CaNi3B (P4mm)

This crystal was built from CaPt3B (P4mm; itself a constructed crystal) by replacing Pt by Ni.

Method
Structure relaxed by r2SCAN in our DFT code. Relaxed separately: the hybrid HSE06 (our DFT code), PBEsol (our DFT code) and the machine-learned potential SevenNet-l3i5.

Computing times, on virtual CPUs of a shared Intel Xeon server
Method | k-points | One run
r2SCAN (our DFT code) | 9×9×8 | 3.6 min on 1 CPU
PBEsol (our DFT code) | 9×9×8 | 1.9 min on 1 CPU
r2SCAN+rVV10 (VASP) | 9×9×8 | not given
HSEsol (our DFT code) | 7×7×7 | 3.4 min on 2 CPUs
HSE06 (our DFT code) | 7×7×7 | 3.4 min on 2 CPUs
SevenNet-l3i5 | n/a | 1 s on 1 CPU
One run is the wall time to compute the 5-atom cell from scratch, at fixed geometry with those k-points, plus any analysis of its bands, orbitals and charges, which differs between methods.

The properties listed below are for a state with no moment on Ni. HSE06 tends to make a metal's bands too wide and its moments too large, so a GGA is often nearer to measurement. The density of states is a broadened average over interpolated bands, and can be 20% or more from the value at the Fermi level itself.

Structure
{"space_group": "P4mm (No. 99)", "abc_angstrom": [3.764, 3.764, 4.385], "angles": [90, 90, 90], "sites": [["B", "1b", 0.5, 0.5, 0.6824], ["Ca", "1a", 0, 0, 0.9946], ["Ni", "1b", 0.5, 0.5, 0.145], ["Ni", "2c", 0, 0.5, 0.507]]}

Stability
At 0 K, r2SCAN finds no imaginary vibration at the zone centre.

Properties
Property | Method and value
Formation energy (eV/atom) | r2SCAN gives −0.202, HSE06 gives −0.166, PBEsol gives −0.230, SevenNet-l3i5 gives −0.269
Volume per atom (Å³) | r2SCAN gives 12.43, HSE06 gives 12.48, PBEsol gives 12.24, SevenNet-l3i5 gives 12.61
Bulk modulus (GPa) | HSE06 gives 131, PBEsol gives 145, SevenNet-l3i5 gives 146
Density of states at E_F (states/eV per atom) | r2SCAN gives 0.49, HSE06 gives 0.43, PBEsol gives 0.49
Shear modulus (GPa) | PBEsol gives 52, SevenNet-l3i5 gives 36
Debye temperature from elasticity (K) | PBEsol gives 421, SevenNet-l3i5 gives 352
Highest phonon at Γ (cm⁻¹) | r2SCAN gives 503, HSE06 gives 494, PBEsol gives 521, SevenNet-l3i5 gives 531

It has no band gap in r2SCAN, and the states at the Fermi level are mainly Ni d. It has none in HSEsol or HSE06 either.